Relaxed structures from a DFT study of Cl on S's site beside Cl on S's site across the layer in free-standing monolayer 2H-MoS2

They can include metastable forms and reference structures, such as a clean host or a free molecule. Learned potentials proposed many of the starting structures, and made any amorphous part.

A slab (Cl2Mo36S70, charge +2), relaxed in r2SCAN+rVV10:
108
Lattice="19.0338 0 0 -9.5169 16.4837 0 0 0 19" pbc="T T F"
Cl -0.003 1.831 7.906
S 3.186 1.849 7.939
S 6.354 1.834 7.936
S 9.519 1.832 7.939
S 12.682 1.834 7.943
S 15.846 1.848 7.945
S -1.61 4.581 7.943
S 1.609 4.58 7.939
S 4.774 4.586 7.934
S 7.937 4.581 7.935
S 11.1 4.58 7.938
S 14.26 4.585 7.941
S -3.18 7.329 7.939
S 0 7.31 7.942
S 3.181 7.331 7.936
S 6.351 7.328 7.935
S 9.518 7.325 7.937
S 12.684 7.326 7.938
S -4.761 10.071 7.938
S -1.587 10.068 7.939
S 1.589 10.069 7.939
S 4.762 10.072 7.939
S 7.932 10.067 7.938
S 11.102 10.067 7.938
S -6.345 12.811 7.939
S -3.176 12.821 7.939
S 0.002 12.82 7.941
S 3.178 12.822 7.943
S 6.345 12.812 7.943
S 9.517 12.804 7.941
S -7.94 15.547 7.942
S 7.941 15.547 7.947
S -4.77 15.574 7.941
S -1.587 15.569 7.939
S 1.592 15.57 7.943
S 4.774 15.575 7.95
Mo 3.152 0.012 9.495
Mo 6.341 0.005 9.493
Mo 9.518 0.002 9.496
Mo 12.695 0.005 9.501
Mo 15.885 0.013 9.503
Mo 1.627 2.77 9.496
Mo 4.771 2.753 9.493
Mo 7.935 2.751 9.494
Mo 11.1 2.751 9.498
Mo 14.263 2.753 9.502
Mo 17.405 2.772 9.501
Mo 0 5.467 9.496
Mo 3.185 5.501 9.493
Mo 6.354 5.498 9.493
Mo 9.517 5.495 9.495
Mo 12.68 5.498 9.498
Mo 15.849 5.501 9.499
Mo -1.589 8.234 9.495
Mo 1.59 8.234 9.494
Mo 4.766 8.241 9.494
Mo 7.934 8.239 9.495
Mo 11.101 8.24 9.496
Mo 14.269 8.241 9.496
Mo -3.175 10.986 9.494
Mo 0.001 10.985 9.495
Mo 3.176 10.986 9.497
Mo 6.349 10.983 9.498
Mo 9.518 10.978 9.498
Mo 12.687 10.983 9.496
Mo -4.765 13.736 9.494
Mo -1.589 13.737 9.494
Mo 1.59 13.737 9.497
Mo 4.767 13.736 9.501
Mo 7.931 13.721 9.501
Mo 11.104 13.723 9.498
Mo 9.519 16.438 9.501
S 0.001 7.311 11.048
S -3.176 12.821 11.05
S -4.769 15.574 11.047
Cl -0.001 1.833 11.094
S 3.188 1.848 11.051
S 6.353 1.834 11.051
S 9.516 1.832 11.054
S 12.68 1.835 11.058
S 15.847 1.85 11.059
S -1.608 4.584 11.056
S 1.611 4.581 11.051
S 4.774 4.586 11.052
S 7.935 4.581 11.053
S 11.097 4.581 11.056
S 14.26 4.588 11.059
S -3.18 7.332 11.054
S 3.181 7.33 11.052
S 6.351 7.326 11.053
S 9.517 7.324 11.054
S 12.684 7.328 11.056
S -4.76 10.072 11.053
S -1.587 10.069 11.05
S 1.587 10.068 11.051
S 4.761 10.069 11.054
S 7.933 10.065 11.056
S 11.103 10.066 11.056
S -6.342 12.811 11.054
S -0.001 12.819 11.05
S 3.176 12.82 11.054
S 6.345 12.809 11.058
S 9.519 12.802 11.058
S -7.935 15.548 11.054
S 7.943 15.546 11.058
S -1.589 15.569 11.05
S 1.588 15.569 11.054
S 4.772 15.574 11.055

A slab (Cl2Mo36S70, net moment 2 μB), relaxed in r2SCAN+rVV10:
108
Lattice="19.0338 0 0 -9.5169 16.4837 0 0 0 19" pbc="T T F"
Cl -0.004 1.833 7.862
S 3.198 1.834 7.94
S 6.354 1.83 7.945
S 9.517 1.83 7.944
S 12.68 1.83 7.945
S 15.835 1.836 7.941
S -1.603 4.599 7.94
S 1.601 4.593 7.945
S 4.766 4.582 7.945
S 7.933 4.579 7.944
S 11.1 4.58 7.944
S 14.266 4.584 7.945
S -3.176 7.334 7.945
S 0 7.329 7.945
S 3.176 7.332 7.944
S 6.347 7.327 7.944
S 9.517 7.326 7.943
S 12.687 7.327 7.944
S -4.757 10.073 7.944
S -1.585 10.075 7.943
S 1.587 10.075 7.944
S 4.758 10.073 7.944
S 7.931 10.07 7.944
S 11.103 10.07 7.944
S -6.339 12.812 7.944
S -3.169 12.819 7.943
S 0.001 12.82 7.944
S 3.171 12.819 7.944
S 6.341 12.813 7.944
S 9.517 12.811 7.945
S -7.92 15.543 7.939
S 7.926 15.547 7.946
S -4.753 15.565 7.945
S -1.583 15.565 7.943
S 1.585 15.566 7.943
S 4.755 15.566 7.946
Mo 15.856 0 9.5
Mo 4.77 2.746 9.5
Mo 7.935 2.748 9.5
Mo 11.098 2.748 9.5
Mo 14.263 2.748 9.5
Mo 1.662 2.779 9.5
Mo 17.37 2.792 9.5
Mo -3.179 5.505 9.5
Mo -0.004 5.499 9.5
Mo 3.179 5.503 9.5
Mo 6.35 5.496 9.5
Mo 9.517 5.495 9.5
Mo 12.683 5.497 9.5
Mo -1.585 8.247 9.5
Mo 1.586 8.246 9.5
Mo 4.762 8.244 9.5
Mo 7.932 8.241 9.5
Mo 11.102 8.241 9.5
Mo 14.271 8.245 9.5
Mo -3.171 10.989 9.5
Mo 0.001 10.989 9.5
Mo 3.172 10.989 9.5
Mo 6.344 10.984 9.5
Mo 9.517 10.983 9.5
Mo 12.69 10.984 9.5
Mo -7.924 13.726 9.5
Mo -4.752 13.733 9.5
Mo -1.584 13.735 9.5
Mo 1.586 13.735 9.5
Mo 4.754 13.734 9.5
Mo 7.926 13.725 9.5
Mo 9.528 16.401 9.5
Mo -6.339 16.48 9.5
Mo -3.167 16.479 9.5
Mo 0.001 16.482 9.5
Mo 3.168 16.479 9.5
Cl -0.004 1.833 11.138
S 3.199 1.834 11.061
S 6.354 1.83 11.055
S 9.517 1.83 11.056
S 12.679 1.83 11.056
S 15.835 1.836 11.059
S -1.603 4.599 11.06
S 1.601 4.593 11.055
S 4.767 4.582 11.055
S 7.933 4.579 11.056
S 11.1 4.58 11.056
S 14.266 4.584 11.055
S -3.176 7.335 11.055
S 0 7.329 11.055
S 3.176 7.333 11.056
S 6.347 7.327 11.056
S 9.517 7.326 11.056
S 12.687 7.328 11.056
S -4.757 10.073 11.056
S -1.585 10.075 11.057
S 1.586 10.075 11.056
S 4.758 10.073 11.056
S 7.931 10.07 11.056
S 11.103 10.07 11.056
S -6.338 12.812 11.055
S -3.169 12.819 11.057
S 0.001 12.82 11.056
S 3.171 12.819 11.056
S 6.341 12.813 11.056
S 9.517 12.811 11.054
S -7.919 15.543 11.061
S 7.926 15.547 11.055
S -4.753 15.564 11.054
S -1.583 15.565 11.057
S 1.584 15.565 11.057
S 4.755 15.565 11.055

A slab (Cl2Mo36S70), relaxed in r2SCAN+rVV10:
108
Lattice="19.0338 0 0 -9.5169 16.4837 0 0 0 19" pbc="T T F"
S 3.253 1.813 7.878
S 6.371 1.824 7.944
S 9.521 1.828 7.943
S 12.674 1.832 7.943
S 15.82 1.845 7.922
Cl -0.046 1.864 7.873
S -1.633 4.602 7.948
S 4.763 4.573 7.946
S 7.931 4.579 7.942
S 11.09 4.583 7.943
S 14.245 4.588 7.943
S -3.188 7.342 7.945
S -0.005 7.314 7.942
S 3.169 7.307 7.943
S 6.343 7.324 7.946
S 9.51 7.332 7.944
S 12.676 7.335 7.945
S -4.764 10.084 7.945
S -1.585 10.07 7.943
S 1.588 10.061 7.947
S 4.756 10.065 7.944
S 7.928 10.078 7.944
S 11.098 10.084 7.945
S -6.345 12.835 7.947
S -3.162 12.817 7.943
S 0.008 12.813 7.944
S 3.177 12.816 7.945
S 6.34 12.818 7.943
S 9.517 12.833 7.946
S -7.922 15.586 7.949
S -4.737 15.564 7.944
S -1.57 15.56 7.942
S 1.594 15.563 7.944
S 4.767 15.574 7.949
S 7.938 15.568 7.944
S 1.586 4.513 7.994
Mo 3.22 0.038 9.5
Mo 12.689 0.002 9.5
Mo 15.872 0.021 9.501
Mo 19.016 0.001 9.5
Mo 1.754 2.599 9.5
Mo 4.778 2.722 9.5
Mo 7.944 2.746 9.5
Mo 14.254 2.746 9.5
Mo 11.095 2.75 9.5
Mo 17.324 2.781 9.5
Mo -0.047 5.491 9.5
Mo 3.177 5.478 9.5
Mo 6.348 5.489 9.5
Mo 9.51 5.499 9.5
Mo 12.668 5.502 9.5
Mo 15.826 5.51 9.5
Mo -1.585 8.241 9.5
Mo 1.582 8.225 9.5
Mo 4.754 8.233 9.5
Mo 7.927 8.247 9.5
Mo 11.094 8.251 9.5
Mo 14.261 8.253 9.5
Mo -6.35 11.001 9.5
Mo -3.169 10.989 9.5
Mo 0.003 10.981 9.5
Mo 3.175 10.983 9.5
Mo 6.341 10.987 9.5
Mo 9.513 10.999 9.5
Mo -4.743 13.736 9.5
Mo -1.576 13.731 9.5
Mo 1.593 13.731 9.5
Mo 4.761 13.738 9.5
Mo 7.923 13.737 9.501
Mo -7.929 13.756 9.5
Mo -3.15 16.474 9.5
Mo 0.01 16.479 9.5
S 1.586 4.513 11.006
S 3.253 1.814 11.122
S 6.371 1.824 11.056
S 9.521 1.828 11.058
S 12.674 1.832 11.058
S 15.821 1.845 11.079
Cl -0.045 1.865 11.127
S -1.633 4.602 11.052
S 4.763 4.573 11.054
S 7.93 4.579 11.058
S 11.09 4.583 11.057
S 14.246 4.589 11.058
S -3.188 7.342 11.055
S -0.005 7.314 11.058
S 3.168 7.306 11.056
S 6.342 7.323 11.054
S 9.51 7.332 11.056
S 12.676 7.335 11.055
S -4.764 10.084 11.055
S -1.585 10.07 11.056
S 1.588 10.061 11.053
S 4.756 10.065 11.056
S 7.928 10.078 11.056
S 11.098 10.084 11.056
S -6.344 12.835 11.054
S -3.162 12.816 11.057
S 0.008 12.813 11.056
S 3.177 12.816 11.056
S 6.34 12.818 11.058
S 9.517 12.833 11.055
S -7.921 15.586 11.051
S -4.737 15.564 11.056
S -1.571 15.56 11.058
S 1.593 15.563 11.057
S 4.767 15.574 11.053
S 7.939 15.568 11.057

A slab (Cl2Mo36S70, charge +1, net moment 1 μB), relaxed in r2SCAN+rVV10:
108
Lattice="19.0338 0 0 -9.5169 16.4837 0 0 0 19" pbc="T T F"
Cl 0 1.837 7.883
S 3.202 1.839 7.929
S 6.357 1.832 7.943
S 9.517 1.83 7.943
S 12.677 1.832 7.943
S 15.831 1.837 7.928
S 4.773 4.582 7.943
S 7.936 4.58 7.942
S 11.098 4.58 7.942
S 14.262 4.582 7.944
S -3.179 7.33 7.944
S 0 7.321 7.944
S 3.179 7.33 7.944
S 6.349 7.327 7.943
S 9.517 7.327 7.943
S 12.685 7.327 7.943
S -4.76 10.073 7.944
S -1.587 10.072 7.945
S 1.587 10.072 7.944
S 4.76 10.073 7.944
S 7.932 10.07 7.943
S 11.103 10.07 7.943
S -6.343 12.815 7.944
S -3.174 12.821 7.944
S 0 12.82 7.945
S 3.173 12.82 7.944
S 6.343 12.815 7.944
S 9.517 12.811 7.943
S -7.935 15.554 7.944
S -4.764 15.571 7.947
S -1.587 15.567 7.944
S 1.586 15.567 7.944
S 4.763 15.57 7.947
S 7.935 15.553 7.944
S -1.607 4.583 7.954
S 1.608 4.585 7.953
Mo 3.16 0.009 9.5
Mo 6.346 0.002 9.5
Mo 9.517 0 9.5
Mo 12.688 0.002 9.5
Mo 15.873 0.008 9.501
Mo 4.774 2.744 9.5
Mo 7.937 2.749 9.5
Mo 11.097 2.749 9.5
Mo 14.26 2.744 9.5
Mo 17.358 2.748 9.501
Mo 1.674 2.751 9.5
Mo 0.001 5.491 9.5
Mo 3.188 5.501 9.5
Mo 6.354 5.496 9.5
Mo 9.517 5.496 9.5
Mo 12.68 5.496 9.5
Mo 15.846 5.501 9.5
Mo -1.587 8.239 9.5
Mo 1.587 8.239 9.5
Mo 4.764 8.243 9.5
Mo 7.933 8.242 9.5
Mo 11.101 8.242 9.5
Mo 14.27 8.243 9.5
Mo -3.174 10.989 9.5
Mo 0 10.987 9.5
Mo 3.174 10.989 9.5
Mo 6.347 10.986 9.5
Mo 9.517 10.984 9.5
Mo 12.687 10.986 9.5
Mo -4.761 13.736 9.5
Mo -1.587 13.736 9.5
Mo 1.587 13.736 9.5
Mo 4.76 13.736 9.5
Mo 7.93 13.729 9.5
Mo 11.104 13.729 9.5
Mo 9.517 16.444 9.5
S -1.607 4.584 11.047
S 1.608 4.585 11.048
Cl 0 1.837 11.117
S 3.202 1.839 11.072
S 6.357 1.832 11.058
S 9.517 1.83 11.058
S 12.676 1.832 11.058
S 15.831 1.838 11.073
S 4.773 4.582 11.057
S 7.936 4.58 11.058
S 11.098 4.58 11.059
S 14.261 4.582 11.057
S -3.179 7.33 11.057
S 0 7.321 11.056
S 3.179 7.33 11.057
S 6.349 7.327 11.057
S 9.517 7.327 11.058
S 12.685 7.327 11.057
S -4.76 10.073 11.057
S -1.587 10.072 11.056
S 1.587 10.072 11.056
S 4.76 10.073 11.057
S 7.932 10.07 11.058
S 11.102 10.07 11.058
S -6.343 12.815 11.057
S -3.174 12.821 11.057
S 0 12.819 11.056
S 3.173 12.82 11.057
S 6.343 12.815 11.057
S 9.517 12.811 11.058
S -7.935 15.554 11.057
S -4.764 15.571 11.054
S -1.587 15.567 11.057
S 1.586 15.567 11.057
S 4.763 15.57 11.054
S 7.935 15.553 11.057

A slab (Cl2Mo36S70, charge +2), relaxed in HSE06:
108
Lattice="18.902 0 0 -9.451 16.3696 0 0 0 19" pbc="T T F"
Cl -0.001 1.819 7.919
S 3.165 1.836 7.949
S 6.31 1.822 7.946
S 9.452 1.82 7.948
S 11.022 4.55 7.948
S 1.598 4.551 7.949
S 4.74 4.555 7.945
S 7.881 4.55 7.946
S 14.163 4.554 7.948
S -3.158 7.281 7.948
S 3.158 7.282 7.946
S 6.306 7.278 7.946
S 9.451 7.275 7.947
S 12.596 7.277 7.947
S -4.727 10.002 7.947
S -1.575 10 7.948
S 1.577 10.001 7.949
S 4.728 10.003 7.948
S 7.877 9.999 7.947
S 11.025 9.998 7.947
S -6.3 12.723 7.947
S -3.153 12.733 7.948
S 0.001 12.732 7.95
S 6.299 12.723 7.95
S 9.45 12.716 7.948
S -1.576 15.462 7.949
S 12.593 1.822 7.95
S 15.736 1.836 7.952
S -1.599 4.551 7.951
S 0 7.262 7.952
S 3.155 12.734 7.951
S -7.884 15.438 7.95
S 7.884 15.438 7.953
S -4.736 15.467 7.951
S 1.579 15.462 7.951
S 4.738 15.467 7.956
Mo 3.13 0.012 9.497
Mo 6.298 0.005 9.496
Mo 9.451 0.002 9.498
Mo 12.605 0.005 9.501
Mo 15.774 0.013 9.502
Mo 4.738 2.734 9.496
Mo 7.879 2.732 9.497
Mo 11.023 2.732 9.499
Mo 14.164 2.734 9.501
Mo 1.615 2.751 9.498
Mo 17.287 2.751 9.501
Mo 0 5.431 9.498
Mo 3.162 5.464 9.497
Mo 6.308 5.461 9.496
Mo 9.451 5.459 9.497
Mo 12.594 5.461 9.499
Mo 15.741 5.464 9.499
Mo -1.578 8.179 9.497
Mo 1.579 8.179 9.497
Mo 4.731 8.185 9.497
Mo 7.878 8.184 9.497
Mo 11.024 8.184 9.498
Mo 14.171 8.185 9.497
Mo -3.152 10.912 9.496
Mo 0 10.91 9.497
Mo 3.153 10.912 9.498
Mo 6.303 10.908 9.499
Mo 9.451 10.904 9.499
Mo 12.599 10.908 9.497
Mo -4.732 13.642 9.496
Mo -1.577 13.643 9.496
Mo 1.578 13.643 9.498
Mo 4.733 13.642 9.501
Mo 7.875 13.628 9.501
Mo 11.028 13.628 9.499
Mo 9.452 16.325 9.5
S 3.167 1.836 11.046
S 6.31 1.822 11.046
S 9.45 1.82 11.048
S -1.598 4.553 11.048
S 1.599 4.552 11.046
S 4.74 4.555 11.047
S 7.88 4.55 11.048
S 11.021 4.551 11.049
S -3.157 7.283 11.048
S 0.001 7.263 11.042
S 3.158 7.282 11.047
S 6.306 7.277 11.048
S 9.451 7.275 11.048
S 12.596 7.278 11.049
S -4.726 10.003 11.047
S -1.576 10.001 11.044
S 1.576 10 11.045
S 4.727 10.002 11.048
S 7.877 9.997 11.049
S 11.026 9.998 11.049
S -6.298 12.722 11.048
S -3.153 12.733 11.044
S 0 12.731 11.044
S 3.153 12.732 11.047
S -7.882 15.438 11.048
S 7.885 15.438 11.05
S -4.735 15.466 11.042
S -1.578 15.462 11.045
S 1.577 15.462 11.047
S 4.737 15.466 11.047
Cl 0.001 1.819 11.081
S 12.592 1.822 11.051
S 15.736 1.837 11.05
S 14.162 4.556 11.051
S 6.299 12.721 11.051
S 9.452 12.715 11.051

A slab (Cl2Mo36S70, charge +1, net moment 1 μB), relaxed in HSE06:
108
Lattice="18.902 0 0 -9.451 16.3696 0 0 0 19" pbc="T T F"
Cl 0.001 1.833 7.9
S 3.188 1.822 7.933
S 6.316 1.818 7.95
S 9.451 1.816 7.95
S 15.714 1.821 7.933
S 7.881 4.548 7.949
S 11.021 4.548 7.949
S 12.586 1.817 7.95
S 14.162 4.55 7.951
S -1.596 4.557 7.962
S 1.597 4.558 7.961
S 4.74 4.55 7.951
S -3.157 7.281 7.951
S 0 7.275 7.951
S 3.158 7.281 7.951
S 6.306 7.277 7.951
S 9.451 7.276 7.95
S 12.597 7.276 7.951
S -4.727 10.004 7.951
S -1.576 10.003 7.952
S 1.576 10.003 7.952
S 4.728 10.004 7.951
S 7.877 10.001 7.95
S 11.025 10.001 7.95
S -6.299 12.726 7.951
S -3.151 12.731 7.951
S 0 12.731 7.952
S 3.151 12.731 7.952
S 6.299 12.726 7.952
S 9.451 12.723 7.951
S -7.881 15.447 7.954
S 7.881 15.447 7.954
S -4.729 15.461 7.954
S -1.575 15.458 7.951
S 1.575 15.458 7.951
S 4.728 15.46 7.955
Mo 3.141 0.006 9.5
Mo 6.303 0.001 9.499
Mo 9.451 -0.001 9.5
Mo 12.598 0 9.5
Mo 15.76 0.005 9.501
Mo 1.673 2.727 9.5
Mo 4.744 2.723 9.499
Mo 7.883 2.729 9.499
Mo 11.019 2.729 9.5
Mo 14.159 2.722 9.5
Mo 17.228 2.725 9.5
Mo 0.002 5.46 9.5
Mo 3.168 5.465 9.5
Mo 6.31 5.458 9.499
Mo 9.451 5.458 9.499
Mo 12.592 5.457 9.499
Mo 15.735 5.464 9.5
Mo -1.577 8.184 9.499
Mo 1.577 8.184 9.5
Mo 4.731 8.187 9.5
Mo 7.878 8.185 9.5
Mo 11.024 8.185 9.499
Mo 14.171 8.187 9.499
Mo -3.152 10.913 9.499
Mo 0 10.911 9.5
Mo 3.152 10.913 9.5
Mo 6.303 10.911 9.5
Mo 9.451 10.908 9.5
Mo 12.599 10.911 9.5
Mo -4.727 13.64 9.5
Mo -1.576 13.64 9.5
Mo 1.576 13.64 9.5
Mo 4.727 13.639 9.501
Mo 7.875 13.634 9.501
Mo 11.027 13.635 9.5
Mo 9.451 16.338 9.5
S 6.316 1.818 11.049
S 9.451 1.817 11.049
S 12.586 1.818 11.05
S 7.881 4.548 11.049
S 11.021 4.548 11.05
S -1.596 4.557 11.038
S 1.597 4.558 11.038
S 4.741 4.55 11.048
S 14.162 4.55 11.048
S -3.158 7.281 11.048
S 0 7.275 11.048
S 3.158 7.281 11.048
S 6.306 7.276 11.048
S 9.451 7.276 11.049
S 12.597 7.276 11.048
S -4.727 10.004 11.048
S -1.576 10.003 11.047
S 1.576 10.003 11.048
S 4.728 10.004 11.049
S 7.877 10.001 11.049
S 11.026 10.001 11.049
S -6.299 12.726 11.049
S -3.151 12.731 11.048
S 0 12.73 11.048
S 3.151 12.731 11.049
S 6.299 12.726 11.049
S 9.451 12.722 11.05
S -7.881 15.447 11.046
S 7.881 15.447 11.047
S -4.728 15.461 11.045
S -1.575 15.458 11.048
S 1.574 15.458 11.049
S 4.728 15.46 11.046
Cl 0 1.834 11.1
S 3.188 1.822 11.066
S 15.713 1.821 11.067

A slab (Cl2Mo36S70, net moment 2 μB), relaxed in HSE06:
108
Lattice="18.902 0 0 -9.451 16.3696 0 0 0 19" pbc="T T F"
Cl -0.024 1.832 7.88
S 3.193 1.807 7.936
S 15.705 1.826 7.944
S -1.605 4.584 7.944
S -7.844 15.429 7.936
S -1.567 15.455 7.95
S 6.315 1.814 7.951
S 9.45 1.817 7.95
S 12.583 1.819 7.952
S 1.581 4.543 7.968
S 4.729 4.547 7.953
S 7.875 4.548 7.951
S 11.017 4.551 7.951
S 14.158 4.558 7.952
S -3.16 7.291 7.952
S -0.003 7.28 7.952
S 3.151 7.276 7.951
S 6.3 7.276 7.952
S 9.447 7.278 7.951
S 12.594 7.281 7.951
S -4.724 10.006 7.951
S -1.573 10.006 7.95
S 1.577 10.003 7.952
S 4.726 10.003 7.952
S 7.875 10.004 7.952
S 11.025 10.004 7.951
S -6.29 12.721 7.952
S -3.142 12.727 7.95
S 0.004 12.729 7.951
S 3.152 12.731 7.952
S 6.3 12.73 7.952
S 9.453 12.729 7.954
S -4.708 15.449 7.952
S 1.574 15.457 7.95
S 4.72 15.46 7.952
S 7.883 15.457 7.968
Mo 15.731 0.016 9.5
Mo 1.671 2.706 9.5
Mo 4.741 2.718 9.499
Mo 7.881 2.729 9.499
Mo 11.016 2.731 9.499
Mo 14.151 2.734 9.5
Mo 17.221 2.79 9.5
Mo -0.024 5.466 9.499
Mo 3.155 5.461 9.499
Mo 6.303 5.456 9.499
Mo 9.446 5.459 9.499
Mo 12.588 5.464 9.5
Mo 15.734 5.476 9.5
Mo -1.576 8.193 9.5
Mo 1.575 8.186 9.499
Mo 4.726 8.185 9.499
Mo 7.874 8.186 9.499
Mo 11.021 8.188 9.5
Mo 14.169 8.192 9.5
Mo -6.299 10.908 9.5
Mo -3.147 10.912 9.5
Mo 0.002 10.912 9.499
Mo 3.151 10.912 9.499
Mo 6.3 10.912 9.499
Mo 9.452 10.911 9.5
Mo -7.859 13.633 9.5
Mo -4.713 13.633 9.5
Mo -1.569 13.638 9.499
Mo 1.577 13.64 9.499
Mo 4.725 13.641 9.5
Mo 7.874 13.635 9.5
Mo -9.383 16.297 9.5
Mo -6.281 16.358 9.5
Mo -3.137 16.363 9.499
Mo 0.002 16.367 9.499
Mo 3.143 16.366 9.499
S 6.315 1.814 11.047
S 9.45 1.817 11.048
S 12.583 1.819 11.047
S 1.581 4.543 11.031
S 4.729 4.547 11.045
S 7.875 4.548 11.048
S 11.017 4.55 11.048
S 14.157 4.558 11.047
S -3.16 7.291 11.048
S -0.003 7.28 11.047
S 3.151 7.276 11.047
S 6.3 7.275 11.047
S 9.447 7.278 11.048
S 12.594 7.281 11.048
S -4.724 10.006 11.049
S -1.573 10.006 11.049
S 1.577 10.003 11.047
S 4.726 10.003 11.047
S 7.875 10.004 11.047
S 11.025 10.004 11.048
S -6.289 12.721 11.048
S -3.142 12.727 11.049
S 0.004 12.729 11.048
S 3.151 12.73 11.047
S 6.3 12.73 11.048
S 9.453 12.728 11.046
S -4.707 15.45 11.047
S -1.567 15.455 11.049
S 1.574 15.457 11.049
S 4.72 15.46 11.047
S 7.883 15.457 11.032
Cl -0.024 1.832 11.12
S 3.193 1.807 11.063
S 15.705 1.826 11.056
S -1.605 4.584 11.056
S -7.844 15.429 11.064

A slab (Cl2Mo36S70), relaxed in HSE06:
108
Lattice="18.902 0 0 -9.451 16.3696 0 0 0 19" pbc="T T F"
Cl -0.025 1.834 7.894
S 3.207 1.795 7.926
S 15.698 1.837 7.942
S -1.618 4.584 7.943
S -7.828 15.423 7.926
S 6.32 1.812 7.952
S 9.449 1.817 7.951
S 12.579 1.822 7.952
S 1.571 4.526 7.976
S 4.725 4.544 7.955
S 7.872 4.548 7.951
S 11.012 4.553 7.952
S 14.149 4.563 7.952
S -3.164 7.293 7.952
S -0.007 7.275 7.952
S 3.147 7.271 7.952
S 6.296 7.275 7.953
S 9.442 7.28 7.952
S 12.589 7.285 7.952
S -4.724 10.006 7.951
S -1.572 10.005 7.951
S 1.577 9.999 7.954
S 4.725 10.003 7.953
S 7.874 10.007 7.953
S 11.023 10.006 7.951
S -6.286 12.719 7.952
S -3.138 12.725 7.951
S 0.008 12.727 7.952
S 3.155 12.732 7.953
S 6.303 12.737 7.952
S 9.453 12.734 7.955
S -4.699 15.445 7.952
S -1.563 15.453 7.951
S 1.576 15.457 7.951
S 4.723 15.466 7.952
S 7.893 15.473 7.976
Mo 12.594 -0.001 9.5
Mo 15.726 0.036 9.5
Mo 1.693 2.67 9.5
Mo 4.743 2.711 9.5
Mo 7.881 2.729 9.5
Mo 11.013 2.733 9.5
Mo 14.145 2.74 9.5
Mo 17.208 2.798 9.5
Mo -0.045 5.461 9.501
Mo 3.148 5.456 9.5
Mo 6.299 5.455 9.5
Mo 9.441 5.461 9.5
Mo 12.581 5.468 9.5
Mo 15.726 5.479 9.5
Mo -1.578 8.192 9.501
Mo 1.572 8.179 9.501
Mo 4.722 8.183 9.5
Mo 7.87 8.188 9.5
Mo 11.017 8.191 9.5
Mo 14.166 8.194 9.5
Mo -6.299 10.908 9.5
Mo -3.145 10.911 9.501
Mo 0.003 10.91 9.501
Mo 3.152 10.912 9.501
Mo 6.3 10.916 9.5
Mo 9.451 10.915 9.5
Mo -7.853 13.634 9.5
Mo -4.708 13.629 9.501
Mo -1.566 13.636 9.501
Mo 1.579 13.64 9.5
Mo 4.729 13.646 9.5
Mo 7.876 13.643 9.5
Mo -9.343 16.296 9.502
Mo -6.273 16.353 9.501
Mo -3.131 16.361 9.501
Mo 0.004 16.366 9.5
S 6.32 1.812 11.049
S 9.45 1.817 11.05
S 12.579 1.822 11.048
S 1.572 4.525 11.024
S 4.724 4.544 11.045
S 7.872 4.548 11.049
S 11.012 4.553 11.048
S 14.148 4.563 11.048
S -3.164 7.293 11.048
S -0.007 7.274 11.05
S 3.147 7.27 11.049
S 6.296 7.275 11.047
S 9.442 7.28 11.048
S 12.589 7.284 11.049
S -4.725 10.006 11.05
S 1.578 9.999 11.048
S 4.726 10.003 11.048
S 7.874 10.007 11.047
S 11.023 10.006 11.049
S -6.286 12.718 11.049
S 0.008 12.728 11.049
S 3.155 12.732 11.048
S 6.303 12.737 11.049
S 9.453 12.734 11.045
S -4.7 15.445 11.049
S 1.576 15.457 11.05
S 4.723 15.466 11.048
S 7.891 15.473 11.026
Cl -0.028 1.834 11.106
S 3.206 1.795 11.075
S 15.698 1.837 11.058
S -1.618 4.584 11.058
S -1.572 10.005 11.05
S -3.138 12.725 11.051
S -7.828 15.422 11.076
S -1.563 15.453 11.051
